Relaxed structures from a DFT study of the reaction Bi (adatom) + Ge (top layer) → Bi (top layer) + Ge (adatom) (an adatom's exchange into the top layer) on clean Ge(001)-2×1

They can include metastable forms and reference structures, such as a clean host or a free molecule. Learned potentials proposed many of the starting structures, and made any amorphous part.

A slab (BiGe112H32, net moment 1 μB), relaxed in r2SCAN+rVV10 with the first 64 atoms held:
145
Lattice="16.001 0 0 0 16.001 0 0 0 25" pbc="T T F"
H 2 0.829 6
H 6 0.829 6
H 10.001 0.829 6
H 14.001 0.829 6
H 2 3.171 6
H 6 3.171 6
H 10.001 3.171 6
H 14.001 3.171 6
H 2 4.829 6
H 6 4.829 6
H 10.001 4.829 6
H 14.001 4.829 6
H 2 7.171 6
H 6 7.171 6
H 10.001 7.171 6
H 14.001 7.171 6
H 2 8.83 6
H 6 8.83 6
H 10.001 8.83 6
H 14.001 8.83 6
H 2 11.172 6
H 6 11.172 6
H 10.001 11.172 6
H 14.001 11.172 6
H 2 12.83 6
H 6 12.83 6
H 10.001 12.83 6
H 14.001 12.83 6
H 2 15.172 6
H 6 15.172 6
H 10.001 15.172 6
H 14.001 15.172 6
Ge 2 2 7
Ge 6 2 7
Ge 10.001 2 7
Ge 14.001 2 7
Ge 2 6 7
Ge 6 6 7
Ge 10.001 6 7
Ge 14.001 6 7
Ge 2 10.001 7
Ge 6 10.001 7
Ge 10.001 10.001 7
Ge 14.001 10.001 7
Ge 2 14.001 7
Ge 6 14.001 7
Ge 10.001 14.001 7
Ge 14.001 14.001 7
Ge 0 2 8.414
Ge 4 2 8.414
Ge 8.001 2 8.414
Ge 12.001 2 8.414
Ge 0 6 8.414
Ge 4 6 8.414
Ge 8.001 6 8.414
Ge 12.001 6 8.414
Ge 0 10.001 8.414
Ge 4 10.001 8.414
Ge 8.001 10.001 8.414
Ge 12.001 10.001 8.414
Ge 0 14.001 8.414
Ge 4 14.001 8.414
Ge 8.001 14.001 8.414
Ge 12.001 14.001 8.414
Ge 4.065 -0.001 9.826
Ge 7.988 0 9.825
Ge 15.984 0.001 9.824
Ge 4.025 4.003 9.835
Ge 7.948 4.002 9.832
Ge 12.006 4.003 9.834
Ge 15.94 4 9.822
Ge 4.042 7.989 9.804
Ge 7.989 7.999 9.817
Ge 12.061 8 9.828
Ge 15.982 7.999 9.82
Ge 3.999 12.01 9.809
Ge 7.961 12 9.823
Ge 12.028 12.003 9.825
Ge 15.938 12.002 9.822
Ge 12.051 15.996 9.836
Ge 2.031 0.004 11.142
Ge 1.97 4.002 11.144
Ge 2.026 7.999 11.138
Ge 1.968 12.003 11.145
Ge 9.968 4.019 11.178
Ge 10.022 7.977 11.155
Ge 9.99 12.012 11.165
Ge 10.015 15.993 11.17
Ge 6.037 0.008 11.333
Ge 14.029 -0.001 11.332
Ge 5.988 4.012 11.349
Ge 13.975 4.001 11.325
Ge 6.007 7.959 11.279
Ge 14.035 7.995 11.328
Ge 5.967 12.027 11.279
Ge 13.982 12.003 11.336
Ge 2.002 2.002 12.535
Ge 10.007 2 12.545
Ge 2.001 6.004 12.534
Ge 2.02 9.998 12.527
Ge 10.182 9.994 12.505
Ge 2 14.005 12.532
Ge 9.971 6.012 12.586
Ge 5.925 9.993 12.642
Ge 10.013 13.991 12.575
Ge 6.009 2.004 12.803
Ge 14 2.003 12.788
Ge 6.027 6.015 12.826
Ge 13.994 5.994 12.788
Ge 14.027 9.994 12.784
Ge 5.989 13.997 12.786
Ge 14 14.007 12.799
Ge 8.069 9.977 13.812
Ge 3.916 1.877 14.13
Ge 11.919 1.887 14.136
Ge 0.086 2.126 14.126
Ge 8.096 2.159 14.144
Ge 0.085 5.868 14.126
Ge 3.918 6.135 14.122
Ge 11.92 6.15 14.134
Ge 3.942 9.872 14.119
Ge 0.111 10.121 14.116
Ge 0.091 13.866 14.129
Ge 3.911 14.139 14.127
Ge 11.911 14.106 14.134
Ge 8.108 5.957 14.209
Ge 11.978 9.864 14.164
Ge 8.063 13.956 14.165
Ge 3.015 4.008 14.913
Ge 11.016 4.022 14.908
Ge 1 7.992 14.915
Ge 3.035 12 14.903
Ge 0.985 15.998 14.915
Ge 9.048 0.058 14.958
Ge 8.974 8.067 15.248
Ge 8.918 11.897 15.273
Ge 11.411 11.984 15.283
Ge 3.379 0.006 15.744
Ge 11.437 -0.001 15.735
Ge 0.626 3.998 15.737
Ge 3.405 8.004 15.738
Ge 0.645 11.988 15.734
Ge 8.642 4.025 15.755
Ge 11.472 8.012 15.78
Bi 7.44 9.973 16.54

A slab (BiGe112H32, net moment 1 μB), relaxed in r2SCAN+rVV10 with the first 64 atoms held:
145
Lattice="16.001 0 0 0 16.001 0 0 0 25" pbc="T T F"
H 2 0.829 6
H 6 0.829 6
H 10.001 0.829 6
H 14.001 0.829 6
H 2 3.171 6
H 6 3.171 6
H 10.001 3.171 6
H 14.001 3.171 6
H 2 4.829 6
H 6 4.829 6
H 10.001 4.829 6
H 14.001 4.829 6
H 2 7.171 6
H 6 7.171 6
H 10.001 7.171 6
H 14.001 7.171 6
H 2 8.83 6
H 6 8.83 6
H 10.001 8.83 6
H 14.001 8.83 6
H 2 11.172 6
H 6 11.172 6
H 10.001 11.172 6
H 14.001 11.172 6
H 2 12.83 6
H 6 12.83 6
H 10.001 12.83 6
H 14.001 12.83 6
H 2 15.172 6
H 6 15.172 6
H 10.001 15.172 6
H 14.001 15.172 6
Ge 2 2 7
Ge 6 2 7
Ge 10.001 2 7
Ge 14.001 2 7
Ge 2 6 7
Ge 6 6 7
Ge 10.001 6 7
Ge 14.001 6 7
Ge 2 10.001 7
Ge 6 10.001 7
Ge 10.001 10.001 7
Ge 14.001 10.001 7
Ge 2 14.001 7
Ge 6 14.001 7
Ge 10.001 14.001 7
Ge 14.001 14.001 7
Ge 0 2 8.414
Ge 4 2 8.414
Ge 8.001 2 8.414
Ge 12.001 2 8.414
Ge 0 6 8.414
Ge 4 6 8.414
Ge 8.001 6 8.414
Ge 12.001 6 8.414
Ge 0 10.001 8.414
Ge 4 10.001 8.414
Ge 8.001 10.001 8.414
Ge 12.001 10.001 8.414
Ge 0 14.001 8.414
Ge 4 14.001 8.414
Ge 8.001 14.001 8.414
Ge 12.001 14.001 8.414
Ge 4.059 0.001 9.82
Ge 7.987 0.005 9.817
Ge 12.062 0.003 9.822
Ge 15.987 0.001 9.824
Ge 4.016 4 9.826
Ge 7.941 4 9.826
Ge 12.013 4 9.826
Ge 15.938 4 9.823
Ge 4.059 7.999 9.82
Ge 7.987 7.996 9.816
Ge 12.062 7.997 9.821
Ge 15.986 8 9.823
Ge 4.015 12.001 9.827
Ge 7.962 12.001 9.83
Ge 12.012 12 9.831
Ge 15.933 12.001 9.828
Ge 2.031 0 11.144
Ge 10.025 0.004 11.135
Ge 1.969 4 11.143
Ge 2.031 8 11.144
Ge 10.025 7.996 11.134
Ge 1.967 12 11.145
Ge 9.97 3.999 11.154
Ge 9.981 11.999 11.179
Ge 6.03 0.008 11.317
Ge 5.975 4 11.332
Ge 13.971 4 11.331
Ge 6.03 7.991 11.317
Ge 14.03 8.002 11.327
Ge 5.985 12 11.319
Ge 13.968 12.001 11.34
Ge 14.03 15.999 11.327
Ge 2.003 2 12.533
Ge 10.012 1.994 12.535
Ge 2.003 6 12.532
Ge 10.012 6.005 12.53
Ge 2 9.999 12.535
Ge 10.039 9.975 12.535
Ge 2.001 14.001 12.534
Ge 10.04 14.024 12.532
Ge 6.004 1.999 12.793
Ge 14.006 1.998 12.788
Ge 6.004 6.002 12.794
Ge 14.006 6.002 12.789
Ge 5.983 9.994 12.77
Ge 13.993 9.99 12.798
Ge 5.982 14.007 12.771
Ge 13.993 14.011 12.799
Ge 3.916 1.873 14.128
Ge 11.924 1.87 14.134
Ge 0.09 2.126 14.128
Ge 8.095 2.148 14.129
Ge 0.091 5.871 14.128
Ge 8.098 5.856 14.126
Ge 3.915 6.133 14.128
Ge 11.922 6.132 14.132
Ge 3.911 9.872 14.131
Ge 11.903 9.868 14.125
Ge 8.086 9.994 14.082
Ge 0.084 10.129 14.127
Ge 0.085 13.87 14.127
Ge 8.088 14.009 14.078
Ge 3.911 14.134 14.131
Ge 11.902 14.135 14.124
Ge 3.016 4.002 14.914
Ge 11.017 4.001 14.908
Ge 0.989 8.002 14.914
Ge 3.014 12.003 14.916
Ge 0.989 15.997 14.915
Ge 9.049 0.067 14.955
Ge 9.05 7.937 14.956
Ge 8.864 12.002 15.239
Ge 11.355 12.002 15.214
Ge 3.38 0.004 15.744
Ge 0.626 3.999 15.741
Ge 8.63 4.002 15.744
Ge 3.379 8 15.744
Ge 0.623 11.999 15.741
Ge 11.436 8.004 15.761
Ge 11.435 15.998 15.76
Bi 10.098 12.003 17.653

A slab (BiGe112H32, net moment 1 μB), relaxed in r2SCAN+rVV10 with the first 64 atoms held:
145
Lattice="16.001 0 0 0 16.001 0 0 0 25" pbc="T T F"
H 2 0.829 6
H 6 0.829 6
H 10.001 0.829 6
H 14.001 0.829 6
H 2 3.171 6
H 6 3.171 6
H 10.001 3.171 6
H 14.001 3.171 6
H 2 4.829 6
H 6 4.829 6
H 10.001 4.829 6
H 14.001 4.829 6
H 2 7.171 6
H 6 7.171 6
H 10.001 7.171 6
H 14.001 7.171 6
H 2 8.83 6
H 6 8.83 6
H 10.001 8.83 6
H 14.001 8.83 6
H 2 11.172 6
H 6 11.172 6
H 10.001 11.172 6
H 14.001 11.172 6
H 2 12.83 6
H 6 12.83 6
H 10.001 12.83 6
H 14.001 12.83 6
H 2 15.172 6
H 6 15.172 6
H 10.001 15.172 6
H 14.001 15.172 6
Ge 2 2 7
Ge 6 2 7
Ge 10.001 2 7
Ge 14.001 2 7
Ge 2 6 7
Ge 6 6 7
Ge 10.001 6 7
Ge 14.001 6 7
Ge 2 10.001 7
Ge 6 10.001 7
Ge 10.001 10.001 7
Ge 14.001 10.001 7
Ge 2 14.001 7
Ge 6 14.001 7
Ge 10.001 14.001 7
Ge 14.001 14.001 7
Ge 0 2 8.414
Ge 4 2 8.414
Ge 8.001 2 8.414
Ge 12.001 2 8.414
Ge 0 6 8.414
Ge 4 6 8.414
Ge 8.001 6 8.414
Ge 12.001 6 8.414
Ge 0 10.001 8.414
Ge 4 10.001 8.414
Ge 8.001 10.001 8.414
Ge 12.001 10.001 8.414
Ge 0 14.001 8.414
Ge 4 14.001 8.414
Ge 8.001 14.001 8.414
Ge 12.001 14.001 8.414
Ge 4.007 0.001 9.825
Ge 7.938 -0.001 9.822
Ge 12.014 0 9.829
Ge 15.934 0.002 9.827
Ge 4.04 3.994 9.805
Ge 8.009 3.992 9.804
Ge 12.076 4.002 9.83
Ge 15.987 4.012 9.847
Ge 4.012 8.002 9.815
Ge 7.95 8 9.815
Ge 12.035 8.002 9.822
Ge 15.939 7.996 9.839
Ge 4.034 12.005 9.816
Ge 7.989 12.004 9.817
Ge 12.06 11.997 9.837
Ge 15.967 12 9.835
Ge 10.041 4 11.144
Ge 9.988 8.008 11.127
Ge 9.965 15.998 11.148
Ge 1.963 0.02 11.151
Ge 6.028 3.936 11.243
Ge 2.041 4.048 11.179
Ge 1.981 8.031 11.158
Ge 2.007 12.013 11.153
Ge 10.024 11.994 11.156
Ge 5.975 8.002 11.296
Ge 6.014 12.019 11.281
Ge 5.969 15.989 11.321
Ge 13.97 15.999 11.341
Ge 14.03 4.02 11.372
Ge 13.975 7.999 11.362
Ge 14.017 11.975 11.371
Ge 2.007 2.027 12.539
Ge 10.01 2.001 12.536
Ge 10.069 6.016 12.5
Ge 2.012 10.024 12.544
Ge 10.013 9.983 12.529
Ge 1.993 14.021 12.539
Ge 10.001 13.999 12.542
Ge 5.997 5.925 12.638
Ge 2.039 6.062 12.585
Ge 5.961 10.034 12.715
Ge 6.004 1.986 12.77
Ge 14.008 1.999 12.809
Ge 5.996 13.991 12.776
Ge 14.004 13.996 12.807
Ge 14.005 6.026 12.869
Ge 13.986 9.968 12.871
Ge 8.061 6.012 13.94
Ge 8.03 9.971 14.017
Ge 8.081 1.849 14.117
Ge 0.101 1.875 14.148
Ge 3.931 2.105 14.119
Ge 11.913 2.118 14.142
Ge 4.023 5.826 14.11
Ge 3.913 10.133 14.065
Ge 3.919 13.857 14.121
Ge 11.913 13.861 14.142
Ge 0.093 14.124 14.147
Ge 8.075 14.134 14.124
Ge 11.851 5.93 14.191
Ge 0.144 6.166 14.204
Ge 0.13 9.833 14.18
Ge 11.827 10.042 14.188
Ge 1.03 3.999 14.92
Ge 8.997 3.962 14.896
Ge 1.018 11.991 14.908
Ge 8.995 12.025 14.919
Ge 3.028 15.98 14.916
Ge 11.006 15.989 14.921
Ge 3.495 8.067 15.314
Ge 8.345 7.982 15.426
Ge 11.082 7.976 15.43
Ge 3.428 3.978 15.732
Ge 11.366 3.999 15.742
Ge 3.409 11.98 15.713
Ge 11.366 11.98 15.741
Ge 8.609 15.995 15.739
Ge 0.836 7.997 15.826
Ge 0.64 15.999 15.751
Bi 5.766 7.005 16.374

A slab (BiGe112H32, net moment 1 μB), relaxed in r2SCAN+rVV10 with the first 64 atoms held:
145
Lattice="16.001 0 0 0 16.001 0 0 0 25" pbc="T T F"
H 2 0.829 6
H 6 0.829 6
H 10.001 0.829 6
H 14.001 0.829 6
H 2 3.171 6
H 6 3.171 6
H 10.001 3.171 6
H 14.001 3.171 6
H 2 4.829 6
H 6 4.829 6
H 10.001 4.829 6
H 14.001 4.829 6
H 2 7.171 6
H 6 7.171 6
H 10.001 7.171 6
H 14.001 7.171 6
H 2 8.83 6
H 6 8.83 6
H 10.001 8.83 6
H 14.001 8.83 6
H 2 11.172 6
H 6 11.172 6
H 10.001 11.172 6
H 14.001 11.172 6
H 2 12.83 6
H 6 12.83 6
H 10.001 12.83 6
H 14.001 12.83 6
H 2 15.172 6
H 6 15.172 6
H 10.001 15.172 6
H 14.001 15.172 6
Ge 2 2 7
Ge 6 2 7
Ge 10.001 2 7
Ge 14.001 2 7
Ge 2 6 7
Ge 6 6 7
Ge 10.001 6 7
Ge 14.001 6 7
Ge 2 10.001 7
Ge 6 10.001 7
Ge 10.001 10.001 7
Ge 14.001 10.001 7
Ge 2 14.001 7
Ge 6 14.001 7
Ge 10.001 14.001 7
Ge 14.001 14.001 7
Ge 0 2 8.414
Ge 4 2 8.414
Ge 8.001 2 8.414
Ge 12.001 2 8.414
Ge 0 6 8.414
Ge 4 6 8.414
Ge 8.001 6 8.414
Ge 12.001 6 8.414
Ge 0 10.001 8.414
Ge 4 10.001 8.414
Ge 8.001 10.001 8.414
Ge 12.001 10.001 8.414
Ge 0 14.001 8.414
Ge 4 14.001 8.414
Ge 8.001 14.001 8.414
Ge 12.001 14.001 8.414
Ge 7.987 0 9.829
Ge 12.063 0.001 9.822
Ge 15.994 -0.001 9.825
Ge 4.035 4.001 9.835
Ge 7.942 4.004 9.837
Ge 12.012 3.997 9.817
Ge 15.967 3.996 9.816
Ge 4.062 8.005 9.838
Ge 7.967 7.999 9.822
Ge 12.051 8.001 9.815
Ge 15.989 7.999 9.815
Ge 4.014 11.989 9.847
Ge 7.925 11.999 9.83
Ge 11.992 12.009 9.804
Ge 15.961 12.007 9.805
Ge 4.067 15.999 9.828
Ge 10.035 0.003 11.148
Ge 10.013 7.994 11.127
Ge 9.96 12.002 11.145
Ge 1.993 3.988 11.153
Ge 9.977 4.008 11.157
Ge 2.019 7.969 11.157
Ge 1.959 11.953 11.179
Ge 13.973 12.065 11.242
Ge 2.037 15.981 11.151
Ge 6.031 0.002 11.341
Ge 14.032 0.012 11.321
Ge 13.987 3.982 11.281
Ge 14.027 7.999 11.296
Ge 5.985 4.026 11.37
Ge 6.026 8.002 11.362
Ge 5.971 11.981 11.373
Ge 2.007 1.98 12.539
Ge 10 2.003 12.542
Ge 1.988 5.977 12.543
Ge 9.988 6.018 12.53
Ge 9.932 9.986 12.5
Ge 1.992 13.974 12.54
Ge 9.991 14.001 12.536
Ge 1.962 9.939 12.584
Ge 14.004 10.076 12.638
Ge 14.04 5.967 12.716
Ge 5.997 2.005 12.807
Ge 14.004 2.01 12.776
Ge 5.993 14.001 12.809
Ge 13.996 14.015 12.77
Ge 6.015 6.033 12.87
Ge 5.996 9.975 12.869
Ge 11.94 9.989 13.941
Ge 11.972 6.031 14.018
Ge 3.907 1.877 14.147
Ge 11.926 1.867 14.124
Ge 0.081 2.144 14.121
Ge 8.088 2.14 14.142
Ge 0.088 5.868 14.065
Ge 15.979 10.177 14.108
Ge 0.069 13.896 14.119
Ge 8.088 13.882 14.142
Ge 3.899 14.125 14.148
Ge 11.92 14.152 14.117
Ge 8.174 5.957 14.187
Ge 3.871 6.167 14.179
Ge 3.857 9.835 14.204
Ge 8.15 10.07 14.191
Ge 0.972 0.021 14.916
Ge 8.995 0.012 14.922
Ge 2.983 4.01 14.909
Ge 11.006 3.976 14.919
Ge 2.971 12.002 14.921
Ge 11.004 12.039 14.896
Ge 0.509 7.935 15.313
Ge 8.921 8.023 15.428
Ge 11.659 8.02 15.428
Ge 11.392 0.006 15.74
Ge 0.591 4.021 15.713
Ge 8.635 4.02 15.741
Ge 0.572 12.023 15.731
Ge 8.635 12.001 15.741
Ge 3.36 0.002 15.751
Ge 3.165 8.004 15.825
Bi 14.243 9.001 16.371

A slab (BiGe112H32, net moment 1 μB), relaxed in r2SCAN+rVV10 with the first 64 atoms held:
145
Lattice="16.001 0 0 0 16.001 0 0 0 25" pbc="T T F"
H 2 0.829 6
H 6 0.829 6
H 10.001 0.829 6
H 14.001 0.829 6
H 2 3.171 6
H 6 3.171 6
H 10.001 3.171 6
H 14.001 3.171 6
H 2 4.829 6
H 6 4.829 6
H 10.001 4.829 6
H 14.001 4.829 6
H 2 7.171 6
H 6 7.171 6
H 10.001 7.171 6
H 14.001 7.171 6
H 2 8.83 6
H 6 8.83 6
H 10.001 8.83 6
H 14.001 8.83 6
H 2 11.172 6
H 6 11.172 6
H 10.001 11.172 6
H 14.001 11.172 6
H 2 12.83 6
H 6 12.83 6
H 10.001 12.83 6
H 14.001 12.83 6
H 2 15.172 6
H 6 15.172 6
H 10.001 15.172 6
H 14.001 15.172 6
Ge 2 2 7
Ge 6 2 7
Ge 10.001 2 7
Ge 14.001 2 7
Ge 2 6 7
Ge 6 6 7
Ge 10.001 6 7
Ge 14.001 6 7
Ge 2 10.001 7
Ge 6 10.001 7
Ge 10.001 10.001 7
Ge 14.001 10.001 7
Ge 2 14.001 7
Ge 6 14.001 7
Ge 10.001 14.001 7
Ge 14.001 14.001 7
Ge 0 2 8.414
Ge 4 2 8.414
Ge 8.001 2 8.414
Ge 12.001 2 8.414
Ge 0 6 8.414
Ge 4 6 8.414
Ge 8.001 6 8.414
Ge 12.001 6 8.414
Ge 0 10.001 8.414
Ge 4 10.001 8.414
Ge 8.001 10.001 8.414
Ge 12.001 10.001 8.414
Ge 0 14.001 8.414
Ge 4 14.001 8.414
Ge 8.001 14.001 8.414
Ge 12.001 14.001 8.414
Ge 12.062 0 9.822
Ge 4.012 4 9.825
Ge 7.936 4.001 9.826
Ge 12.017 3.999 9.825
Ge 15.95 4.005 9.836
Ge 4.041 8.001 9.822
Ge 8.002 7.992 9.81
Ge 12.063 7.999 9.822
Ge 15.973 7.997 9.825
Ge 4.012 12.002 9.818
Ge 7.959 12.012 9.804
Ge 12.019 12.002 9.82
Ge 15.941 12.002 9.828
Ge 4.052 15.999 9.832
Ge 7.976 15.998 9.835
Ge 15.995 15.998 9.834
Ge 9.969 3.997 11.142
Ge 10.033 7.999 11.146
Ge 9.975 12.003 11.139
Ge 10.031 15.999 11.144
Ge 1.985 4.004 11.169
Ge 2.011 7.984 11.162
Ge 1.979 12.022 11.157
Ge 2.033 15.98 11.178
Ge 14.027 0 11.326
Ge 5.964 3.993 11.333
Ge 13.972 4 11.333
Ge 6.034 7.976 11.279
Ge 14.02 7.998 11.336
Ge 5.995 12.043 11.279
Ge 13.967 12.008 11.328
Ge 6.012 15.989 11.348
Ge 1.994 1.996 12.544
Ge 9.998 1.999 12.535
Ge 10 5.996 12.531
Ge 1.824 10 12.505
Ge 9.982 10.004 12.529
Ge 10.001 13.997 12.534
Ge 1.989 6.005 12.573
Ge 6.077 10.01 12.643
Ge 2.03 13.988 12.588
Ge 5.992 1.997 12.801
Ge 14.002 1.997 12.79
Ge 6.013 6.006 12.785
Ge 14.001 5.993 12.799
Ge 13.974 10.008 12.783
Ge 5.974 13.988 12.827
Ge 14.009 14.007 12.789
Ge 3.934 10.046 13.815
Ge 3.904 1.844 14.142
Ge 11.914 1.874 14.127
Ge 0.084 2.114 14.137
Ge 8.084 2.125 14.13
Ge 0.09 5.888 14.132
Ge 8.089 5.864 14.127
Ge 11.909 6.134 14.129
Ge 11.891 9.881 14.117
Ge 8.059 10.132 14.121
Ge 0.082 13.853 14.136
Ge 8.083 13.868 14.122
Ge 11.917 14.134 14.127
Ge 3.939 6.05 14.164
Ge 0.024 10.143 14.162
Ge 3.894 14.049 14.21
Ge 11.01 4.003 14.914
Ge 8.966 8.003 14.904
Ge 11.001 12.01 14.917
Ge 0.986 15.981 14.911
Ge 8.986 15.995 14.914
Ge 2.956 3.947 14.957
Ge 0.591 8.016 15.267
Ge 3.084 8.11 15.27
Ge 3.031 11.941 15.256
Ge 11.375 0.003 15.738
Ge 0.57 4 15.739
Ge 8.618 3.995 15.745
Ge 11.357 8.013 15.734
Ge 8.596 11.999 15.739
Ge 0.53 11.991 15.783
Ge 3.36 15.981 15.756
Bi 4.561 10.024 16.545

A slab (BiGe112H32, net moment 1 μB), relaxed in r2SCAN+rVV10 with the first 64 atoms held:
145
Lattice="16.001 0 0 0 16.001 0 0 0 25" pbc="T T F"
H 2 0.829 6
H 6 0.829 6
H 10.001 0.829 6
H 14.001 0.829 6
H 2 3.171 6
H 6 3.171 6
H 10.001 3.171 6
H 14.001 3.171 6
H 2 4.829 6
H 6 4.829 6
H 10.001 4.829 6
H 14.001 4.829 6
H 2 7.171 6
H 6 7.171 6
H 10.001 7.171 6
H 14.001 7.171 6
H 2 8.83 6
H 6 8.83 6
H 10.001 8.83 6
H 14.001 8.83 6
H 2 11.172 6
H 6 11.172 6
H 10.001 11.172 6
H 14.001 11.172 6
H 2 12.83 6
H 6 12.83 6
H 10.001 12.83 6
H 14.001 12.83 6
H 2 15.172 6
H 6 15.172 6
H 10.001 15.172 6
H 14.001 15.172 6
Ge 2 2 7
Ge 6 2 7
Ge 10.001 2 7
Ge 14.001 2 7
Ge 2 6 7
Ge 6 6 7
Ge 10.001 6 7
Ge 14.001 6 7
Ge 2 10.001 7
Ge 6 10.001 7
Ge 10.001 10.001 7
Ge 14.001 10.001 7
Ge 2 14.001 7
Ge 6 14.001 7
Ge 10.001 14.001 7
Ge 14.001 14.001 7
Ge 0 2 8.414
Ge 4 2 8.414
Ge 8.001 2 8.414
Ge 12.001 2 8.414
Ge 0 6 8.414
Ge 4 6 8.414
Ge 8.001 6 8.414
Ge 12.001 6 8.414
Ge 0 10.001 8.414
Ge 4 10.001 8.414
Ge 8.001 10.001 8.414
Ge 12.001 10.001 8.414
Ge 0 14.001 8.414
Ge 4 14.001 8.414
Ge 8.001 14.001 8.414
Ge 12.001 14.001 8.414
Ge 4.063 0 9.828
Ge 7.991 0 9.828
Ge 12.053 0 9.833
Ge 15.985 0 9.828
Ge 4.002 3.995 9.814
Ge 7.956 4.001 9.826
Ge 12 4.007 9.837
Ge 15.942 3.998 9.819
Ge 4.055 8.002 9.821
Ge 7.976 8.001 9.81
Ge 12.058 7.999 9.827
Ge 15.987 8 9.819
Ge 4.014 12.001 9.821
Ge 7.957 12.001 9.826
Ge 12.011 11.996 9.831
Ge 15.953 12.005 9.817
Ge 1.969 3.994 11.149
Ge 2.027 7.999 11.145
Ge 10.01 7.999 11.135
Ge 2.031 15.999 11.149
Ge 10.024 0 11.171
Ge 9.963 4.032 11.2
Ge 1.977 12.002 11.151
Ge 9.973 11.978 11.182
Ge 14.026 -0.001 11.335
Ge 5.969 3.962 11.291
Ge 13.976 3.987 11.316
Ge 6.03 7.997 11.318
Ge 14.034 7.999 11.324
Ge 5.981 12.025 11.309
Ge 13.987 12.022 11.308
Ge 6.034 15.997 11.333
Ge 2.001 1.998 12.539
Ge 2.002 6 12.527
Ge 2.016 9.997 12.531
Ge 2.005 14 12.539
Ge 10.001 2.01 12.557
Ge 10.006 6.061 12.583
Ge 10.039 9.953 12.551
Ge 10.005 13.99 12.554
Ge 5.987 5.958 12.723
Ge 14.05 10.024 12.747
Ge 6.006 1.994 12.795
Ge 14.002 2 12.796
Ge 14.03 5.983 12.766
Ge 6.008 10.023 12.75
Ge 6.009 14.003 12.801
Ge 14.002 14 12.8
Ge 3.917 1.869 14.126
Ge 11.914 1.88 14.135
Ge 0.091 2.125 14.131
Ge 8.091 2.128 14.144
Ge 8.057 5.82 14.122
Ge 0.099 5.863 14.129
Ge 3.928 6.106 14.1
Ge 11.954 6.086 14.105
Ge 3.935 9.897 14.11
Ge 11.98 9.931 14.078
Ge 0.107 10.137 14.126
Ge 8.114 10.166 14.132
Ge 0.094 13.871 14.13
Ge 8.097 13.866 14.144
Ge 3.918 14.136 14.128
Ge 11.912 14.122 14.136
Ge 3.019 3.992 14.915
Ge 0.977 7.999 14.906
Ge 3.023 12.014 14.922
Ge 0.991 15.998 14.912
Ge 9 15.999 14.911
Ge 11.024 3.992 14.972
Ge 11.03 12.006 14.974
Ge 9.424 8.075 15.413
Ge 3.377 0.003 15.741
Ge 11.377 0.001 15.734
Ge 0.633 3.995 15.746
Ge 3.399 7.997 15.7
Ge 11.846 8.035 15.721
Ge 0.636 12.001 15.747
Ge 8.622 3.994 15.779
Bi 6.901 7.931 15.773
Ge 8.638 11.999 15.789
